Relaxed structures from a DFT study of a recoiling As atom in GaAs (F-43m); bonded to 4 Ga, 144-atom cell at 0 K, 54° from pointing at a bonded neighbour, on a line that passes 1.3 Å from the As atom 3.8 Å ahead

They can include metastable forms, forms that only their symmetry keeps from distorting, and reference structures, such as a clean host or a free molecule. Many lattices were held, and may come from another functional. Learned potentials proposed many of the starting structures, and made any amorphous part.

A supercell after a recoil (72 As and 72 Ga atoms), relaxed in r2SCAN:
144
Lattice="11.3395 -8.5046 -8.5046 11.3395 -8.5046 8.5046 -11.3395 -8.5046 8.5046" pbc="T T T"
As 10.017 -9.897 -6.909
Ga 8.546 -8.47 -5.574
Ga 11.553 -11.262 -5.484
As 15.658 -12.782 -4.172
As 7.131 -9.881 -4.153
As 10.065 -12.666 -4.148
As 13.027 -9.938 -3.973
Ga 5.686 -14.177 -2.812
Ga 11.426 -14.155 -2.754
Ga 17.101 -14.19 -2.783
Ga 8.556 -11.311 -2.758
Ga 5.716 -8.455 -2.752
Ga 14.551 -11.422 -2.433
As 4.282 -15.6 -1.374
As 7.128 -12.768 -1.376
As 4.302 -9.896 -1.355
As 9.973 -9.893 -1.357
As 4.307 -4.193 -1.37
As 15.642 -15.571 -1.34
As 10.054 -15.543 -1.255
As 12.819 -12.77 -1.313
As 7.132 -7.032 -1.344
Ga 0.061 -11.316 0.046
Ga 0 -16.961 0.145
Ga 5.711 -16.987 0.074
Ga 17.072 -16.985 0.055
Ga 2.893 -14.164 0.073
Ga 14.183 -14.21 0.12
Ga 8.552 -14.144 0.087
Ga 5.719 -11.327 0.051
Ga 11.416 -11.297 0.051
Ga 2.889 -8.474 0.059
Ga 8.553 -8.471 0.052
Ga 0.079 -5.627 0.062
Ga 5.702 -5.617 0.075
Ga 2.896 -2.799 0.084
Ga 11.38 -17.019 0.159
As 12.96 -9.816 1.249
As -1.312 -12.79 1.444
As 4.311 -18.399 1.51
As 15.655 -18.396 1.486
As 1.503 -15.595 1.519
As 7.109 -15.556 1.501
As 18.472 -15.574 1.491
As 4.302 -12.731 1.485
As 9.979 -12.716 1.48
As 15.596 -12.729 1.458
As 1.472 -9.892 1.467
As 7.139 -9.905 1.467
As -1.318 -7.063 1.468
As 4.304 -7.065 1.484
As 1.49 -4.217 1.507
As 9.854 -18.377 1.551
As 12.79 -15.615 1.551
Ga -2.76 -11.367 2.791
Ga 13.986 -11.438 2.775
Ga -2.609 -5.514 2.842
Ga 11.315 -19.779 2.922
Ga 17.065 -19.788 2.926
Ga 14.246 -16.999 2.932
Ga 0.081 -14.17 2.909
Ga 11.293 -14.222 2.911
Ga 5.721 -14.129 2.926
Ga 17.052 -14.131 2.872
Ga 2.891 -11.296 2.89
Ga 8.567 -11.303 2.897
Ga 0.072 -8.49 2.908
Ga 5.718 -8.496 2.895
Ga 2.885 -5.661 2.913
Ga 5.711 -19.807 2.97
Ga 2.92 -16.993 2.978
Ga 8.387 -17.002 3.022
As -4.406 -9.063 3.433
As 9.908 -21.202 4.34
As 15.627 -21.234 4.295
As 12.807 -18.411 4.32
As -1.36 -15.567 4.325
As 15.652 -15.548 4.317
As 12.698 -12.818 4.313
As -4.211 -12.706 4.275
As 1.464 -12.695 4.3
As 7.143 -12.705 4.326
As -1.351 -9.922 4.292
As 4.304 -9.901 4.337
As 10.035 -9.887 4.257
As 1.475 -7.078 4.329
As 7.163 -7.096 4.3
As 9.897 -15.609 4.354
As 4.302 -15.525 4.362
As -3.899 -6.881 4.383
As 6.9 -18.33 4.537
Ga 11.331 -22.624 5.747
Ga 8.465 -19.782 5.748
Ga 14.222 -19.825 5.742
Ga 0.081 -16.996 5.723
Ga 11.4 -16.984 5.73
Ga -2.793 -14.127 5.724
Ga 2.855 -14.098 5.714
Ga 14.228 -14.133 5.725
Ga -5.645 -11.251 5.664
Ga 0.058 -11.306 5.734
Ga 11.363 -11.326 5.732
Ga 8.603 -8.49 5.703
Ga 8.519 -14.142 5.754
Ga 5.728 -11.312 5.769
Ga -2.634 -8.457 5.825
Ga 2.883 -8.486 5.762
Ga 5.339 -16.91 6.138
As 12.813 -21.254 7.15
As 9.99 -18.409 7.122
As 12.82 -15.555 7.143
As 1.445 -15.529 7.108
As -1.382 -12.711 7.146
As -4.208 -9.859 7.12
As 9.949 -24.065 7.169
As 7.082 -21.212 7.179
As 7.117 -15.546 7.203
As 4.313 -12.739 7.189
As 9.959 -12.733 7.171
As 1.449 -9.896 7.184
As 7.184 -9.888 7.155
As 12.702 -9.914 7.247
Ga 5.102 -19.9 8.014
Ga 3.245 -16.94 8.062
Ga 8.603 -16.967 8.532
Ga 8.516 -22.647 8.576
Ga 0.037 -14.138 8.561
Ga 5.798 -14.097 8.646
Ga -2.821 -11.305 8.566
Ga 2.888 -11.306 8.582
Ga 8.61 -11.272 8.606
As 7.131 -18.541 9.669
As 4.094 -15.414 9.858
As -1.366 -15.562 9.971
As -4.222 -12.709 10.01
As 1.384 -12.657 9.982
As 7.186 -12.662 10.031
Ga 0.133 -16.996 11.283
Ga 4.742 -17.05 11.421
Ga -2.786 -14.146 11.397
Ga 2.756 -14.057 11.414
As 1.398 -15.54 12.816
As 3.827 -18.608 12.96
Ga 2.686 -16.959 14.346

A supercell after a recoil (72 As and 72 Ga atoms), relaxed in r2SCAN:
144
Lattice="11.3395 -8.5046 -8.5046 11.3395 -8.5046 8.5046 -11.3395 -8.5046 8.5046" pbc="T T T"
As 10.029 -9.905 -6.937
Ga 8.545 -8.481 -5.604
Ga 11.57 -11.247 -5.499
As 15.66 -12.785 -4.18
As 7.136 -9.886 -4.166
As 10.107 -12.62 -4.12
As 13.027 -9.926 -3.984
Ga 5.707 -14.183 -2.791
Ga 11.425 -14.164 -2.751
Ga 17.102 -14.194 -2.787
Ga 5.721 -8.461 -2.761
Ga 8.559 -11.296 -2.748
Ga 14.52 -11.44 -2.457
As 4.29 -15.598 -1.365
As 7.135 -12.754 -1.368
As 4.306 -9.902 -1.364
As 9.978 -9.887 -1.351
As 4.306 -4.195 -1.371
As 10.037 -15.563 -1.273
As 15.64 -15.575 -1.345
As 12.812 -12.784 -1.302
As 7.133 -7.044 -1.342
Ga 17.07 -16.994 0.045
Ga 0.061 -11.322 0.044
Ga 2.89 -8.475 0.047
Ga 0.021 -16.966 0.112
Ga 5.711 -16.982 0.084
Ga 2.891 -14.17 0.078
Ga 14.184 -14.221 0.127
Ga 8.557 -14.148 0.083
Ga 5.722 -11.321 0.055
Ga 11.414 -11.304 0.062
Ga 8.556 -8.474 0.06
Ga 0.092 -5.625 0.056
Ga 5.709 -5.622 0.073
Ga 2.901 -2.784 0.076
Ga 11.375 -17.014 0.155
As 12.963 -9.821 1.243
As 4.309 -18.392 1.514
As 15.657 -18.407 1.476
As 1.486 -15.588 1.517
As 18.468 -15.578 1.477
As 7.111 -15.548 1.501
As -1.355 -12.737 1.468
As 4.3 -12.727 1.482
As 9.978 -12.721 1.482
As 15.607 -12.739 1.455
As 1.469 -9.887 1.458
As 7.142 -9.907 1.474
As 4.305 -7.068 1.476
As -1.318 -7.047 1.454
As 1.501 -4.208 1.495
As 9.849 -18.365 1.554
As 12.79 -15.62 1.556
Ga 14.077 -11.375 2.79
Ga 11.304 -19.761 2.924
Ga 17.071 -19.802 2.915
Ga 14.256 -17.008 2.924
Ga 11.324 -14.192 2.916
Ga 0.055 -14.149 2.896
Ga 5.724 -14.117 2.923
Ga 17.064 -14.134 2.87
Ga -2.794 -11.314 2.852
Ga 2.887 -11.288 2.882
Ga 8.566 -11.31 2.906
Ga 0.067 -8.467 2.884
Ga 5.719 -8.495 2.894
Ga 2.886 -5.66 2.901
Ga -2.571 -5.504 2.933
Ga 5.714 -19.802 2.968
Ga 2.918 -16.974 2.975
Ga 8.395 -16.984 3.024
As 15.64 -21.26 4.287
As 9.917 -21.211 4.335
As 12.823 -18.418 4.317
As -1.381 -15.569 4.294
As 15.659 -15.55 4.309
As 12.747 -12.765 4.301
As -4.195 -12.724 4.291
As 1.45 -12.683 4.287
As 7.145 -12.711 4.337
As -1.361 -9.902 4.283
As 4.303 -9.899 4.331
As 10.038 -9.886 4.256
As 1.474 -7.075 4.32
As 7.165 -7.105 4.305
As 9.916 -15.59 4.354
As 4.3 -15.509 4.355
As 6.905 -18.324 4.528
As -3.847 -6.935 4.517
Ga 8.468 -19.788 5.73
Ga 14.233 -19.846 5.738
Ga 0.047 -16.998 5.684
Ga 11.42 -16.98 5.715
Ga -2.786 -14.146 5.732
Ga 2.851 -14.076 5.702
Ga 14.235 -14.129 5.708
Ga -5.591 -11.299 5.708
Ga 0.039 -11.305 5.725
Ga 11.368 -11.324 5.728
Ga 8.602 -8.5 5.713
Ga 11.336 -22.636 5.751
Ga 8.509 -14.162 5.773
Ga 5.718 -11.314 5.767
Ga 2.879 -8.484 5.752
Ga -2.641 -8.55 5.856
Ga 5.334 -16.906 6.122
As 1.4 -15.521 7.043
As 10.019 -18.431 7.085
As 12.83 -15.548 7.13
As -1.382 -12.718 7.147
As 9.944 -24.06 7.174
As 12.816 -21.264 7.153
As 7.085 -21.209 7.171
As 7.107 -15.576 7.228
As 4.317 -12.742 7.184
As 9.964 -12.738 7.166
As -4.206 -9.895 7.165
As 1.438 -9.891 7.172
As 7.186 -9.906 7.16
As 12.746 -9.903 7.197
Ga 5.059 -19.972 7.964
Ga 3.164 -16.976 7.962
Ga 8.621 -17.044 8.517
Ga 8.516 -22.633 8.588
Ga 0.044 -14.142 8.557
Ga -2.808 -11.33 8.595
Ga 2.886 -11.306 8.56
Ga 8.598 -11.308 8.619
Ga 5.742 -14.16 8.697
As 3.84 -15.379 9.723
As 7.117 -18.546 9.798
As -1.361 -15.562 9.971
As -4.221 -12.724 10.023
As 1.359 -12.624 9.971
As 7.185 -12.71 10.058
As 6.918 -16.297 10.836
Ga 0.139 -16.998 11.278
Ga 4.749 -16.939 11.275
Ga -2.781 -14.158 11.405
Ga 2.704 -14.026 11.416
As 1.405 -15.55 12.818
As 4.07 -18.525 12.884
Ga 2.771 -16.973 14.286
